Relaxed structures: Al0.375Ga0.625As/Al0.9375Ga0.0625As on GaAs(001)

Each layer is strained to the substrate's lattice, and an alloy is one quasirandom cell.

A superlattice of the two layers (Al32As48Ga16), relaxed in r2SCAN:
96
Lattice="7.9917 0 0 0 7.9917 0 0 0 34.0193" pbc="T T T"
Ga 0 3.999 0.7
Ga 3.996 3.999 0.701
Al 0 7.988 0.702
Ga 3.996 7.989 0.703
As 1.997 0.003 2.119
As 5.995 0.003 2.119
As 1.998 3.993 2.119
As 5.994 3.993 2.119
Al 2 1.998 3.538
Al 5.992 1.998 3.538
Ga 2 5.992 3.532
Ga 5.992 5.992 3.532
As 0 1.997 4.951
As 3.996 1.997 4.953
As 0 5.995 4.953
As 3.996 5.996 4.955
Al 0 0.001 6.369
Al 3.996 0.002 6.373
Al 0 3.995 6.363
Ga 3.996 3.997 6.371
As 1.996 3.997 7.782
As 5.996 3.997 7.782
As 1.997 7.99 7.783
As 5.994 7.991 7.783
Ga 1.999 2 9.201
Ga 5.993 2 9.201
Ga 1.999 5.992 9.201
Ga 5.993 5.992 9.201
As 0 1.996 10.617
As 3.996 1.998 10.618
As 0 5.994 10.614
As 3.996 5.994 10.615
Ga 0 3.998 12.027
Ga 3.996 3.999 12.03
Al 0 7.987 12.029
Ga 3.996 7.989 12.032
As 1.995 0.002 13.445
As 5.996 0.002 13.445
As 1.998 3.993 13.446
As 5.994 3.993 13.446
Al 2 1.997 14.865
Al 5.992 1.997 14.865
Ga 1.999 5.993 14.858
Ga 5.992 5.993 14.858
As 0 1.998 16.278
As 3.996 1.999 16.281
As 0 5.994 16.281
As 3.996 5.993 16.283
Al 0 0.001 17.696
Al 3.996 0.001 17.696
Al 0 3.995 17.696
Al 3.996 3.995 17.697
As 1.998 -0.001 19.115
As 5.994 -0.001 19.115
As 1.998 3.997 19.115
As 5.994 3.997 19.115
Al 1.998 1.998 20.534
Al 5.994 1.998 20.533
Al 1.998 5.994 20.533
Al 5.994 5.994 20.534
As 3.997 1.998 21.953
As 7.991 1.998 21.953
As 0 5.994 21.952
As 3.996 5.994 21.952
Al 0.001 3.998 23.371
Al 3.995 3.998 23.371
Al 0 7.99 23.371
Al 3.995 7.99 23.371
As 1.998 0.001 24.789
As 5.994 0.004 24.788
As 1.998 3.996 24.79
As 5.994 3.993 24.789
Al 1.998 1.998 26.209
Al 5.994 1.998 26.212
Al 1.998 5.994 26.206
Ga 5.994 5.994 26.21
As 0 1.998 27.629
As 3.995 1.998 27.628
As 0.004 5.994 27.631
As 3.992 5.994 27.63
Al 3.997 0.001 29.048
Al 7.99 0.001 29.048
Al 3.997 3.995 29.047
Al 7.99 3.995 29.048
As 1.998 -0.001 30.466
As 5.994 0.001 30.468
As 1.999 3.997 30.465
As 5.993 3.995 30.467
Al 1.997 1.999 31.886
Al 5.995 1.999 31.887
Al 1.997 5.992 31.885
Al 5.995 5.992 31.885
As 0 1.995 33.303
As 3.996 1.998 33.301
As 0 5.996 33.3
As 3.996 5.994 33.298
